Relaxed structures from a DFT study of Al on Si's site next to a vacancy of O in Si2N2O (Cmc21)

They can include metastable forms, forms that only their symmetry keeps from distorting, and reference structures, such as a clean host or a free molecule. Many lattices were held, and may come from another functional. Learned potentials proposed many of the starting structures, and made any amorphous part.

A supercell with the defect (1 Al, 64 N, 31 O and 63 Si atoms, charge +1), relaxed in r2SCAN:
159
Lattice="4.4423 8.2515 -9.7118 -4.4423 -8.2515 -9.7118 -13.327 -2.7505 0" pbc="T T T"
N -1.944 -0.714 -18.66
Si -11.756 -3.576 -16.999
Si -10.453 -0.825 -16.997
Si -7.317 -0.85 -16.993
Si -1.571 -0.846 -16.981
O -13.327 -3.913 -16.744
O -8.888 -1.162 -16.729
N -11.404 -2.054 -16.262
N -6.379 -2.084 -16.249
N -2.512 -2.071 -16.236
N -6.929 0.656 -16.228
N -1.933 0.677 -16.24
Si -10.458 -4.673 -14.58
Si -7.323 -4.675 -14.579
Si -11.762 -1.905 -14.59
Si -6.014 -1.915 -14.583
Si -2.873 -1.924 -14.562
Si -10.451 0.83 -14.568
Si -7.313 0.822 -14.564
Si -1.57 0.828 -14.56
O -8.887 -4.338 -14.311
O -4.445 -1.599 -14.307
O -8.881 1.159 -14.315
O -0.004 1.178 -14.322
N -10.8 -6.205 -13.852
N -11.402 -3.421 -13.86
N -6.384 -3.433 -13.83
N -2.501 -3.433 -13.809
N -10.823 -0.681 -13.82
N -6.948 -0.69 -13.813
N -1.938 -0.684 -13.816
N -6.383 2.065 -13.815
N -2.515 2.063 -13.819
Si -7.314 -6.366 -12.158
Si -10.455 -6.332 -12.172
Si -11.755 -3.554 -12.192
Si -5.976 -3.536 -12.186
Si -2.846 -3.576 -12.135
Si -10.461 -0.828 -12.143
Si -7.326 -0.823 -12.146
Si -1.567 -0.823 -12.142
Si -6.018 1.922 -12.141
Si -2.882 1.916 -12.142
Si -1.57 4.658 -12.142
Si 1.57 4.663 -12.145
O -8.876 -6.635 -11.888
O -13.321 -3.892 -11.894
O -4.429 -3.895 -11.874
O -8.888 -1.172 -11.886
O -4.451 1.585 -11.89
O 0.001 4.327 -11.897
N -10.812 -4.801 -11.51
N -15.26 -7.569 -11.38
N -11.362 -7.583 -11.391
N -6.873 -4.829 -11.396
N -11.4 -2.058 -11.39
N -6.377 -2.063 -11.39
N -2.484 -2.068 -11.383
N -10.815 0.686 -11.389
N -6.951 0.681 -11.388
N -1.956 0.677 -11.389
N -6.386 3.43 -11.385
N -2.509 3.425 -11.391
N 1.934 6.176 -11.387
Al -10.902 -4.745 -9.757
Si -16.183 -10.175 -9.713
Si -11.736 -7.496 -9.71
Si -5.988 -7.508 -9.724
Si -14.88 -7.425 -9.712
Si -6.765 -4.776 -9.749
Si -11.784 -1.871 -9.712
Si -5.991 -1.865 -9.731
Si -2.838 -1.92 -9.71
Si -10.455 0.837 -9.712
Si -7.318 0.841 -9.716
Si -1.583 0.84 -9.718
Si -6.013 3.58 -9.714
Si -2.88 3.567 -9.716
Si -1.573 6.293 -9.716
Si 1.556 6.308 -9.714
O -13.304 -7.104 -9.478
O -4.443 -7.089 -9.474
O -4.422 -1.602 -9.465
O -8.884 1.166 -9.457
O -0.027 1.236 -9.496
O -4.446 3.924 -9.466
O -0.008 6.657 -9.461
N -11.418 -9.004 -8.962
N -15.262 -8.931 -8.96
N -2.484 -3.433 -8.958
N -10.83 -0.66 -8.952
N -6.945 -0.68 -8.962
N -1.91 -0.682 -8.957
N -6.375 2.066 -8.963
N -2.541 2.051 -8.962
N -6.953 4.816 -8.963
N -1.92 4.781 -8.964
N 1.932 4.814 -8.954
N -10.8 -6.295 -8.932
N -6.901 -6.212 -8.944
N -6.369 -3.402 -8.932
N -11.433 -3.328 -8.886
Si -10.465 -6.345 -7.271
Si -2.852 -3.575 -7.285
Si -10.461 -0.822 -7.278
Si -7.322 -0.819 -7.285
Si -1.569 -0.822 -7.274
Si -6.018 1.924 -7.286
Si -2.887 1.915 -7.285
Si -1.566 4.653 -7.287
Si 1.571 4.665 -7.277
Si -7.305 -6.332 -7.244
Si -5.997 -3.561 -7.223
Si -11.768 -3.544 -7.234
O -4.432 -3.917 -7.056
O -8.887 -1.176 -7.054
O -8.874 -6.639 -7.045
O -13.334 -3.904 -6.977
O -4.453 1.58 -7.017
O 0.003 4.327 -7.02
N -15.259 -7.564 -6.532
N -10.83 -4.818 -6.532
N -6.94 -4.811 -6.527
N -6.38 -2.053 -6.525
N -2.513 -2.061 -6.535
N -11.384 -2.043 -6.491
N -10.81 0.691 -6.523
N -6.963 0.687 -6.543
N -1.942 0.688 -6.529
N -6.376 3.44 -6.543
N -2.51 3.426 -6.534
Si -10.464 -4.673 -4.854
Si -2.874 -1.923 -4.858
Si -7.316 0.825 -4.865
Si -1.565 0.828 -4.859
Si -7.322 -4.672 -4.843
Si -11.754 -1.909 -4.827
Si -6.015 -1.917 -4.843
Si -10.45 0.831 -4.849
O -8.891 -4.339 -4.614
O -4.444 -1.593 -4.603
O -8.881 1.164 -4.595
O -0.002 1.164 -4.58
N -11.39 -3.433 -4.095
N -6.379 -3.438 -4.107
N -2.501 -3.432 -4.106
N -10.819 -0.674 -4.086
N -6.954 -0.687 -4.107
N -1.942 -0.683 -4.106
N -2.499 2.07 -4.103
Si -11.755 -3.581 -2.423
Si -1.571 -0.852 -2.439
Si -10.445 -0.829 -2.419
Si -7.306 -0.838 -2.43
O -13.329 -3.907 -2.167
O -8.877 -1.16 -2.166
N -11.384 -2.067 -1.673
N -6.378 -2.083 -1.681
N -1.946 0.663 -1.673
